Relaxed point defects in Ag2SrSiSe4 (I222)

Each is one defect in a periodic cell, named by the atoms that it adds and removes. Nearby atoms may have rearranged, and its site needn't be the most stable one. Unless it was free, the lattice is the bulk crystal's, which may come from another functional.

One interstitial H atom (Ag12HSe24Si6Sr6, charge +1), loosely relaxed in r2SCAN+rVV10:
49
Lattice="0 7.8419 -7.1055 -10.5849 3.921 -3.5527 -3.5283 3.921 10.6582" pbc="T T T"
Si -10.664 11.696 -7.068
Ag -7.015 10.375 -7.009
Se -9.286 10.461 -5.765
Se -11.855 13.135 -5.82
Se -1.362 6.572 -4.922
Se -5.733 9.054 -4.923
Se -8.41 6.521 -4.827
Ag -10.764 6.593 -3.771
Si -7.058 7.82 -3.529
Ag -3.58 9.273 -3.479
Ag -3.496 6.283 -3.437
Ag -10.545 9.502 -3.435
Se -5.732 6.55 -2.169
Se -8.317 9.14 -2.176
Se -12.798 14.409 -2.204
H -9.878 5.885 -2.138
Se -4.843 10.525 -1.375
Se -9.203 12.987 -1.418
Se -4.826 2.688 -1.321
Se -9.058 4.907 -1.313
Se -2.089 5.135 -1.334
Se -11.929 10.554 -1.332
Si -3.461 3.913 0.03
Sr -3.499 7.868 -0.004
Sr -10.572 7.955 0.021
Si -10.55 11.794 -0.011
Ag -6.959 5.615 0.12
Ag -7.003 10.281 0.088
Se -11.813 13.116 1.333
Se -2.179 2.615 1.413
Se -4.731 5.226 1.376
Se -9.262 10.513 1.353
Se -8.389 6.63 2.172
Se -12.721 9.111 2.198
Se -5.661 9.117 2.207
Sr -14.061 11.759 3.444
Sr -7 3.932 3.548
Si -7.03 7.865 3.53
Sr -7.032 11.78 3.532
Ag -3.524 6.326 3.646
Ag -10.566 6.356 3.599
Ag -3.465 9.301 3.592
Ag -10.559 9.356 3.602
Se -5.774 6.566 4.904
Se -8.328 9.171 4.875
Sr -10.408 7.808 6.992
Si -3.491 3.92 7.079
Ag -7.098 5.424 7.154
Se -4.836 5.228 8.376

One interstitial H atom (Ag12HSe24Si6Sr6, charge -1), relaxed in r2SCAN+rVV10:
49
Lattice="0 7.8419 -7.1055 -10.5849 3.921 -3.5527 -3.5283 3.921 10.6582" pbc="T T T"
Si -10.601 11.742 -7.251
Ag -6.951 10.415 -7.218
Sr -3.564 7.871 -7.099
Se -9.255 10.369 -6.037
Se -11.956 13.078 -5.982
Se -8.404 6.604 -4.966
Se -1.372 6.587 -5.047
Se -5.847 9.262 -4.908
Si -7.084 7.858 -3.606
Ag -3.656 9.41 -3.592
Sr -7.618 11.769 -3.561
Sr -7.08 3.979 -3.498
Ag -10.59 9.939 -3.525
H -10.169 11.736 -3.537
Ag -3.457 6.439 -3.426
Ag -10.51 6.807 -3.423
Se -5.764 6.611 -2.241
Se -8.45 9.053 -2.203
Se -12.67 14.408 -2.125
Se -4.763 2.768 -1.423
Se -9.242 5.232 -1.4
Se -2.061 5.196 -1.402
Se -4.801 10.367 -1.229
Se -11.943 10.426 -1.143
Se -9.198 13.117 -1.054
Si -3.474 4.018 -0.034
Sr -10.589 7.845 0.031
Sr -3.225 7.86 0.002
Ag -7.109 10.136 -0.019
Ag -7.106 5.517 0.107
Si -10.571 11.738 0.131
Se -4.769 5.377 1.231
Se -2.229 2.691 1.326
Se -11.925 13.01 1.413
Se -9.267 10.438 1.46
Se -8.521 6.64 2.21
Se -12.8 9.024 2.239
Se -5.762 9.05 2.232
Ag -3.5 9.261 3.495
Ag -10.657 5.65 3.554
Ag -3.639 6.302 3.639
Si -7.114 7.811 3.584
Ag -10.589 9.011 3.608
Se -5.881 6.401 4.891
Se -8.369 9.125 4.951
Sr -3.576 7.763 7.027
Si -3.493 3.838 7.186
Ag -6.918 5.244 7.251
Se -4.74 5.146 8.566
